Relaxed structures: Fm-3m Pt(111) on Pnma YAlO3(110)

13 cells of Pt(111) on 2 of YAlO3(110), with [13-4] along [001]; the film is strained by +4.4% and +3.0% in the plane and −4.3% along its normal. The learned potential PET-MAD placed the film on the substrate, for up to three pairs of terminations. DFT then relaxed up to 6 Å on each side of the interface, with the rest of the substrate held and the rest of the film rigid, and the same atoms of each slab alone.

The interface (Al36O108Pt78Y36), relaxed in r2SCAN+rVV10:
258
Lattice="-10.336 0 0 -5.168 -9.0734 0 0 0 46.08" pbc="T T F"
O -8.19 -2.533 7.083
O -3.022 -2.533 7.083
O -11.321 -4.767 7.321
O -6.153 -4.767 7.321
Y -10.291 -2.723 7.293
Y -5.123 -2.723 7.293
O -6.027 -0.744 7.299
O -0.859 -0.744 7.299
Al -7.548 -1.295 8.176
Al -2.38 -1.295 8.176
Al -10.288 -5.632 8.398
Al -5.12 -5.632 8.398
O -14.125 -6.733 8.64
O -8.957 -6.733 8.64
Y -10.331 -8.648 8.965
Y -5.163 -8.648 8.965
Y -12.729 -4.375 9.203
Y -7.561 -4.375 9.203
O -9.728 -4.125 9.169
O -4.56 -4.125 9.169
O -9.227 -1.506 9.243
O -4.059 -1.506 9.243
O -12.544 -8.845 9.285
O -7.375 -8.845 9.285
O -6.601 -2.406 9.278
O -1.433 -2.406 9.278
O -11.447 -6.389 9.527
O -6.279 -6.389 9.527
Al -12.989 -7.27 10.206
Al -7.821 -7.27 10.206
Al -10.266 -2.73 10.33
Al -5.098 -2.73 10.33
O -14.47 -8.15 10.979
O -9.303 -8.15 10.979
O -13.379 -5.68 11.148
O -8.211 -5.68 11.148
Y -7.814 -1.057 11.155
Y -2.646 -1.057 11.155
O -11.362 -3.938 11.345
O -6.194 -3.938 11.345
O -8.804 -3.061 11.424
O -3.636 -3.061 11.424
O -10.769 -1.302 11.465
O -5.601 -1.302 11.465
Y -10.413 -5.963 11.614
Y -5.245 -5.963 11.614
O -11.878 -7.907 11.72
O -6.71 -7.907 11.72
Al -10.343 -8.828 12.429
Al -5.175 -8.828 12.429
Al -7.754 -4.28 12.378
Al -2.586 -4.28 12.378
O -8.818 -0.661 13.134
O -3.65 -0.661 13.134
Y -10.275 -2.64 13.284
Y -5.107 -2.64 13.284
O -9.907 -7.274 13.418
O -4.739 -7.274 13.418
O -11.854 -5.465 13.506
O -6.686 -5.465 13.506
O -9.27 -4.675 13.511
O -4.102 -4.675 13.511
O -7.323 -2.867 13.599
O -2.155 -2.867 13.599
Y -12.859 -7.5 13.733
Y -7.691 -7.5 13.733
O -6.234 -0.406 13.883
O -1.066 -0.406 13.883
Al -10.336 -5.847 14.585
Al -5.168 -5.847 14.585
Al -7.752 -1.31 14.585
Al -2.584 -1.31 14.585
O -9.27 -2.213 15.287
O -4.102 -2.213 15.287
Y -7.813 -4.193 15.437
Y -2.645 -4.193 15.437
O -13.349 -8.826 15.571
O -8.181 -8.826 15.571
O -11.402 -7.018 15.658
O -6.234 -7.018 15.658
O -8.818 -6.228 15.664
O -3.65 -6.228 15.664
O -10.765 -4.42 15.751
O -5.597 -4.42 15.751
Y -10.397 -9.053 15.885
Y -5.229 -9.053 15.885
O -6.686 -1.959 16.035
O -1.518 -1.959 16.035
Al -12.92 -7.399 16.737
Al -7.752 -7.399 16.737
Al -10.336 -2.863 16.737
Al -5.168 -2.863 16.737
O -8.818 -3.766 17.439
O -3.65 -3.766 17.439
Y -10.275 -5.746 17.589
Y -5.107 -5.746 17.589
O -9.907 -1.306 17.723
O -4.739 -1.306 17.723
O -11.854 -8.571 17.811
O -6.686 -8.571 17.811
O -14.438 -7.78 17.816
O -9.27 -7.78 17.816
O -12.491 -5.972 17.904
O -7.323 -5.972 17.904
Y -7.691 -1.532 18.038
Y -2.523 -1.532 18.038
O -11.402 -3.512 18.188
O -6.234 -3.512 18.188
Al -10.336 -8.952 18.89
Al -5.168 -8.952 18.89
Al -7.752 -4.415 18.89
Al -2.584 -4.415 18.89
O -9.27 -5.319 19.592
O -4.102 -5.319 19.592
Y -12.981 -7.298 19.742
Y -7.813 -7.298 19.742
O -8.181 -2.858 19.876
O -3.013 -2.858 19.876
O -6.234 -1.05 19.963
O -1.066 -1.05 19.963
O -8.818 -0.26 19.969
O -3.65 -0.26 19.969
O -10.765 -7.525 20.056
O -5.597 -7.525 20.056
Y -10.397 -3.085 20.19
Y -5.229 -3.085 20.19
O -11.854 -5.065 20.34
O -6.686 -5.065 20.34
Al -10.331 -5.972 21.046
Al -2.59 -1.432 21.05
Al -5.15 -5.968 21.055
Al -7.763 -1.434 21.069
O -8.8 -6.871 21.747
O -13.964 -6.894 21.752
Y -10.292 -8.829 21.895
Y -5.094 -8.821 21.894
O -9.929 -4.412 22.006
O -4.704 -4.391 21.996
O -6.69 -2.62 22.121
O -1.544 -2.62 22.134
O -9.322 -1.786 22.133
O -4.129 -1.779 22.141
O -7.338 -0.025 22.247
O -2.16 -0.001 22.202
Y -12.842 -4.681 22.313
Y -7.701 -4.654 22.285
O -11.375 -6.638 22.503
O -6.178 -6.637 22.498
Al -7.695 -7.527 23.215
Al -10.374 -3.006 23.187
Al -5.174 -3.01 23.181
Al -12.881 -7.549 23.265
O -9.251 -8.376 23.947
O -14.416 -8.45 23.998
O -8.098 -5.983 24.14
O -8.821 -3.355 24.134
Y -7.818 -1.327 24.15
Y -2.689 -1.254 24.061
O -13.363 -5.999 24.16
O -6.204 -4.268 24.217
O -11.425 -4.284 24.29
O -3.632 -3.314 24.255
O -5.641 -1.585 24.41
O -10.899 -1.67 24.475
O -11.758 -8.194 24.645
O -6.6 -8.249 24.611
Y -10.344 -6.288 24.554
Y -5.266 -6.339 24.617
Al -2.733 -4.562 25.212
Al -7.824 -4.49 25.157
Al -10.362 -0.1 25.311
Al -5.17 -0.011 25.294
O -9.022 -1.127 26.05
O -3.798 -0.977 26.018
O -9.322 -4.972 26.057
O -4.28 -5.006 26.126
O -7.284 -3.183 26.23
Y -10.266 -3.032 26.228
Y -5.107 -2.943 26.192
O -12.383 -3.696 26.622
Pt -10.431 -7.489 27.529
Pt -5.224 -8.044 27.634
Pt -6.848 -6.098 27.868
Pt -3.523 -0.3 27.988
Pt -12.976 -7.732 28.114
Pt -4.291 -5.558 28.114
Pt -11.918 -5.268 28.105
Pt -9.252 -5.259 28.079
Pt -8.768 -1.143 28.148
Pt -7.187 -3.45 28.232
Pt -1.115 -1.241 28.189
Pt -6.104 -0.83 28.166
Pt -3.152 -3.008 28.336
Pt -7.175 -7.793 30.094
Pt -10.994 -3.574 30.148
Pt -5.258 -2.479 30.12
Pt -9.866 -8.564 30.284
Pt -4.362 -7.147 30.293
Pt -11.725 -6.542 30.322
Pt -6.346 -5.048 30.286
Pt -3.358 -4.573 30.439
Pt -8.346 -2.896 30.424
Pt -2.671 -1.453 30.421
Pt -10.221 -0.733 30.429
Pt -7.488 -0.223 30.407
Pt -9.085 -5.716 30.498
Pt -14.212 -8.766 32.536
Pt -11.417 -8.095 32.502
Pt -8.663 -7.441 32.486
Pt -5.935 -6.705 32.455
Pt -13.44 -6.066 32.547
Pt -10.722 -5.261 32.506
Pt -7.844 -4.561 32.541
Pt -5.076 -3.924 32.47
Pt -2.296 -3.186 32.471
Pt -9.909 -2.512 32.518
Pt -6.994 -1.827 32.489
Pt -4.317 -1.143 32.498
Pt -1.517 -0.345 32.519
Pt -8.274 -9.023 34.653
Pt -5.492 -8.325 34.653
Pt -13.045 -7.627 34.653
Pt -10.262 -6.929 34.653
Pt -7.479 -6.231 34.653
Pt -4.696 -5.533 34.653
Pt -12.25 -4.835 34.653
Pt -9.467 -4.137 34.653
Pt -6.684 -3.439 34.653
Pt -3.901 -2.741 34.653
Pt -11.455 -2.043 34.653
Pt -8.672 -1.345 34.653
Pt -5.889 -0.647 34.653
Pt -9.869 -8.55 36.802
Pt -7.086 -7.852 36.802
Pt -4.303 -7.154 36.802
Pt -11.856 -6.456 36.802
Pt -9.073 -5.758 36.802
Pt -6.291 -5.06 36.802
Pt -3.508 -4.362 36.802
Pt -11.061 -3.664 36.802
Pt -8.278 -2.966 36.802
Pt -5.496 -2.268 36.802
Pt -2.713 -1.57 36.802
Pt -10.266 -0.872 36.802
Pt -7.483 -0.174 36.802
Pt -14.244 -8.774 38.987
Pt -11.461 -8.076 38.987
Pt -8.679 -7.378 38.987
Pt -5.896 -6.68 38.987
Pt -13.449 -5.982 38.987
Pt -10.666 -5.284 38.987
Pt -7.884 -4.586 38.987
Pt -5.101 -3.888 38.987
Pt -2.318 -3.19 38.987
Pt -9.871 -2.492 38.987
Pt -7.088 -1.794 38.987
Pt -4.306 -1.096 38.987
Pt -1.523 -0.398 38.987

The strained slab of Fm-3m Pt(111) alone (Pt78), relaxed in r2SCAN+rVV10:
78
Lattice="-10.336 0 0 -5.168 -9.0734 0 0 0 24" pbc="T T F"
Pt -5.386 -8.5 6.614
Pt -12.939 -7.802 6.614
Pt -10.156 -7.104 6.614
Pt -7.373 -6.406 6.614
Pt -4.591 -5.708 6.614
Pt -12.144 -5.01 6.614
Pt -9.361 -4.312 6.614
Pt -6.579 -3.614 6.614
Pt -3.796 -2.916 6.614
Pt -11.349 -2.218 6.614
Pt -8.566 -1.52 6.614
Pt -5.783 -0.822 6.614
Pt -3.001 -0.124 6.614
Pt -9.756 -8.719 8.803
Pt -6.973 -8.021 8.803
Pt -4.19 -7.323 8.803
Pt -11.743 -6.625 8.803
Pt -8.96 -5.928 8.803
Pt -6.178 -5.229 8.803
Pt -3.395 -4.532 8.803
Pt -10.948 -3.834 8.803
Pt -8.165 -3.136 8.803
Pt -5.383 -2.438 8.803
Pt -2.6 -1.74 8.803
Pt -10.153 -1.042 8.803
Pt -7.37 -0.344 8.803
Pt -14.136 -8.938 10.938
Pt -11.353 -8.24 10.938
Pt -8.57 -7.543 10.938
Pt -5.787 -6.845 10.938
Pt -13.341 -6.146 10.938
Pt -10.558 -5.449 10.938
Pt -7.775 -4.751 10.938
Pt -4.992 -4.053 10.938
Pt -2.21 -3.355 10.938
Pt -9.763 -2.657 10.938
Pt -6.98 -1.959 10.938
Pt -4.197 -1.261 10.938
Pt -1.415 -0.563 10.938
Pt -5.393 -8.464 13.078
Pt -12.947 -7.766 13.078
Pt -10.164 -7.068 13.078
Pt -7.381 -6.37 13.078
Pt -4.598 -5.672 13.078
Pt -12.151 -4.974 13.078
Pt -9.369 -4.276 13.078
Pt -6.586 -3.578 13.078
Pt -3.803 -2.88 13.078
Pt -11.356 -2.182 13.078
Pt -8.574 -1.484 13.078
Pt -5.791 -0.786 13.078
Pt -3.008 -0.088 13.078
Pt -9.77 -8.689 15.227
Pt -6.988 -7.991 15.227
Pt -4.205 -7.293 15.227
Pt -11.758 -6.595 15.227
Pt -8.975 -5.897 15.227
Pt -6.192 -5.199 15.227
Pt -3.41 -4.501 15.227
Pt -10.963 -3.803 15.227
Pt -8.18 -3.105 15.227
Pt -5.397 -2.407 15.227
Pt -2.615 -1.709 15.227
Pt -10.168 -1.011 15.227
Pt -7.385 -0.313 15.227
Pt -14.146 -8.913 17.412
Pt -11.363 -8.215 17.412
Pt -8.58 -7.517 17.412
Pt -5.798 -6.819 17.412
Pt -13.351 -6.121 17.412
Pt -10.568 -5.423 17.412
Pt -7.785 -4.725 17.412
Pt -5.003 -4.027 17.412
Pt -2.22 -3.329 17.412
Pt -9.773 -2.631 17.412
Pt -6.99 -1.933 17.412
Pt -4.207 -1.235 17.412
Pt -1.425 -0.537 17.412

The interface (Al36O108Pt78Y36), relaxed in r2SCAN+rVV10:
258
Lattice="-10.336 0 0 -5.168 -9.0734 0 0 0 46.08" pbc="T T F"
O -7.953 -0.339 6.946
O -2.785 -0.339 6.946
Y -12.773 -7.302 7.16
Y -7.605 -7.302 7.16
O -10.561 -7.339 7.335
O -5.393 -7.339 7.335
O -12.017 -5.191 7.568
O -6.849 -5.191 7.568
Al -10.479 -5.78 8.351
Al -5.311 -5.78 8.351
Al -7.768 -1.21 8.395
Al -2.6 -1.21 8.395
O -13.948 -6.681 8.96
O -8.78 -6.681 8.96
Y -10.226 -8.586 9.166
Y -5.058 -8.586 9.166
O -9.881 -4.265 9.158
O -4.713 -4.265 9.158
O -6.757 -2.377 9.241
O -1.589 -2.377 9.241
O -9.268 -1.531 9.297
O -4.1 -1.531 9.297
O -12.438 -8.83 9.415
O -7.27 -8.83 9.415
Y -12.864 -4.458 9.449
Y -7.696 -4.458 9.449
O -11.37 -6.46 9.798
O -6.202 -6.46 9.798
Al -10.342 -2.783 10.221
Al -5.174 -2.783 10.221
Al -12.901 -7.288 10.467
Al -7.733 -7.288 10.467
O -14.407 -8.196 11.117
O -9.238 -8.196 11.117
Y -7.804 -1.145 11.289
Y -2.636 -1.145 11.289
O -13.347 -5.733 11.388
O -8.179 -5.733 11.388
O -11.415 -3.909 11.409
O -6.247 -3.909 11.409
O -8.844 -3.136 11.442
O -3.676 -3.136 11.442
O -10.763 -1.319 11.514
O -5.595 -1.319 11.514
Y -10.38 -5.909 11.717
Y -5.212 -5.909 11.717
O -11.853 -7.948 11.875
O -6.685 -7.948 11.875
Al -10.338 -8.838 12.534
Al -5.17 -8.838 12.534
Al -7.752 -4.29 12.498
Al -2.584 -4.29 12.498
O -8.818 -0.661 13.234
O -3.65 -0.661 13.234
Y -10.275 -2.64 13.384
Y -5.107 -2.64 13.384
O -9.907 -7.274 13.518
O -4.739 -7.274 13.518
O -11.854 -5.465 13.606
O -6.686 -5.465 13.606
O -9.27 -4.675 13.611
O -4.102 -4.675 13.611
O -7.323 -2.867 13.698
O -2.155 -2.867 13.698
Y -12.859 -7.5 13.832
Y -7.691 -7.5 13.832
O -6.234 -0.406 13.982
O -1.066 -0.406 13.982
Al -10.336 -5.847 14.684
Al -5.168 -5.847 14.684
Al -7.752 -1.31 14.684
Al -2.584 -1.31 14.684
O -9.27 -2.213 15.386
O -4.102 -2.213 15.386
Y -7.813 -4.193 15.537
Y -2.645 -4.193 15.537
O -13.349 -8.826 15.671
O -8.181 -8.826 15.671
O -11.402 -7.018 15.758
O -6.234 -7.018 15.758
O -8.818 -6.228 15.763
O -3.65 -6.228 15.763
O -10.765 -4.42 15.851
O -5.597 -4.42 15.851
Y -10.397 -9.053 15.985
Y -5.229 -9.053 15.985
O -6.686 -1.959 16.135
O -1.518 -1.959 16.135
Al -12.92 -7.399 16.837
Al -7.752 -7.399 16.837
Al -10.336 -2.863 16.837
Al -5.168 -2.863 16.837
O -8.818 -3.766 17.539
O -3.65 -3.766 17.539
Y -10.275 -5.746 17.689
Y -5.107 -5.746 17.689
O -9.907 -1.306 17.823
O -4.739 -1.306 17.823
O -11.854 -8.571 17.911
O -6.686 -8.571 17.911
O -14.438 -7.78 17.916
O -9.27 -7.78 17.916
O -12.491 -5.972 18.003
O -7.323 -5.972 18.003
Y -7.691 -1.532 18.137
Y -2.523 -1.532 18.137
O -11.402 -3.512 18.288
O -6.234 -3.512 18.288
Al -10.336 -8.952 18.989
Al -5.168 -8.952 18.989
Al -7.752 -4.415 18.989
Al -2.584 -4.415 18.989
O -9.27 -5.319 19.692
O -4.102 -5.319 19.692
Y -12.981 -7.298 19.842
Y -7.813 -7.298 19.842
O -8.181 -2.858 19.976
O -3.013 -2.858 19.976
O -6.234 -1.05 20.063
O -1.066 -1.05 20.063
O -8.818 -0.26 20.068
O -3.65 -0.26 20.068
O -10.765 -7.525 20.156
O -5.597 -7.525 20.156
Y -10.397 -3.085 20.29
Y -5.229 -3.085 20.29
O -11.854 -5.065 20.44
O -6.686 -5.065 20.44
Al -10.34 -5.954 21.146
Al -5.165 -5.958 21.145
Al -7.747 -1.431 21.133
Al -2.578 -1.439 21.14
O -14.004 -6.874 21.832
O -8.814 -6.831 21.853
Y -10.279 -8.879 21.987
Y -5.108 -8.894 21.988
O -4.737 -4.397 22.134
O -12.482 -9.056 22.247
O -7.324 -9.061 22.242
O -9.901 -4.415 22.164
O -6.661 -2.577 22.213
O -1.495 -2.589 22.199
O -9.243 -1.825 22.233
O -4.077 -1.811 22.237
Y -12.871 -4.593 22.44
Y -7.68 -4.592 22.436
O -11.431 -6.588 22.591
O -6.253 -6.572 22.605
Al -12.926 -7.518 23.221
Al -7.728 -7.532 23.195
Al -10.316 -2.981 23.406
Al -5.13 -2.964 23.405
O -9.207 -8.361 23.943
O -14.356 -8.449 23.959
Y -7.737 -1.365 24.096
Y -2.632 -1.335 24.146
O -13.446 -5.972 24.316
O -11.444 -4.141 24.317
O -6.236 -4.146 24.3
O -8.718 -3.407 24.364
O -3.569 -3.376 24.359
O -10.8 -1.534 24.42
O -5.562 -1.475 24.439
O -8.164 -5.983 24.464
O -11.789 -8.202 24.648
O -6.601 -8.225 24.6
Y -5.271 -6.166 24.61
Y -10.461 -6.104 24.568
Al -10.245 -9.044 25.309
Al -10.223 -0.115 25.293
Al -7.625 -4.422 25.398
Al -2.522 -4.384 25.43
O -8.679 -0.844 26.052
O -3.544 -0.575 26.09
O -4.881 -7.689 26.335
Y -7.799 -7.52 26.274
O -9.997 -7.418 26.299
O -12.019 -5.72 26.292
Y -12.983 -7.737 26.421
O -6.578 -5.516 26.535
Pt -2.886 -3.284 27.785
Pt -7.977 -4.381 27.874
Pt -8.635 -1.572 28.03
Pt -10.516 -3.694 28.104
Pt -1.094 -1.223 28.133
Pt -4.823 -5.25 28.174
Pt -5.785 -2.721 28.198
Pt -3.743 -0.832 28.151
Pt -9.878 -6.764 28.335
Pt -12.392 -5.69 28.308
Pt -6.317 -0.093 28.333
Pt -4.67 -8.132 28.409
Pt -7.277 -7.691 28.845
Pt -12.943 -7.726 30.179
Pt -9.021 -3.399 30.294
Pt -3.445 -4.934 30.408
Pt -6.306 -4.223 30.387
Pt -11.81 -2.961 30.421
Pt -4.297 -2.282 30.404
Pt -7.074 -1.494 30.428
Pt -9.857 -0.703 30.449
Pt -10.091 -8.47 30.487
Pt -5.434 -6.826 30.531
Pt -8.349 -6.041 30.455
Pt -10.987 -5.598 30.508
Pt -2.331 -0.405 30.589
Pt -5.869 -8.633 32.586
Pt -8.592 -7.928 32.604
Pt -11.415 -7.31 32.576
Pt -3.809 -6.62 32.602
Pt -6.69 -5.833 32.613
Pt -12.25 -4.533 32.623
Pt -4.689 -3.842 32.613
Pt -7.488 -3.06 32.578
Pt -10.229 -2.358 32.593
Pt -2.728 -1.828 32.644
Pt -5.455 -1.008 32.602
Pt -8.224 -0.242 32.559
Pt -9.465 -5.1 32.651
Pt -11.823 -8.9 34.754
Pt -14.605 -8.202 34.754
Pt -7.052 -7.504 34.754
Pt -9.835 -6.806 34.754
Pt -12.618 -6.108 34.754
Pt -5.064 -5.41 34.754
Pt -7.847 -4.712 34.754
Pt -10.63 -4.014 34.754
Pt -3.077 -3.316 34.754
Pt -5.859 -2.618 34.754
Pt -8.642 -1.92 34.754
Pt -1.089 -1.222 34.754
Pt -3.872 -0.524 34.754
Pt -10.228 -8.427 36.903
Pt -13.011 -7.729 36.903
Pt -5.458 -7.031 36.903
Pt -8.241 -6.333 36.903
Pt -11.023 -5.635 36.903
Pt -3.47 -4.937 36.903
Pt -6.253 -4.239 36.903
Pt -9.036 -3.541 36.903
Pt -11.818 -2.843 36.903
Pt -4.265 -2.145 36.903
Pt -7.048 -1.448 36.903
Pt -9.831 -0.75 36.903
Pt -2.277 -0.052 36.903
Pt -5.853 -8.651 39.088
Pt -8.635 -7.953 39.088
Pt -11.418 -7.255 39.088
Pt -3.865 -6.557 39.088
Pt -6.648 -5.859 39.088
Pt -9.43 -5.161 39.088
Pt -12.213 -4.463 39.088
Pt -4.66 -3.765 39.088
Pt -7.443 -3.067 39.088
Pt -10.226 -2.369 39.088
Pt -2.672 -1.672 39.088
Pt -5.455 -0.974 39.088
Pt -8.238 -0.276 39.088
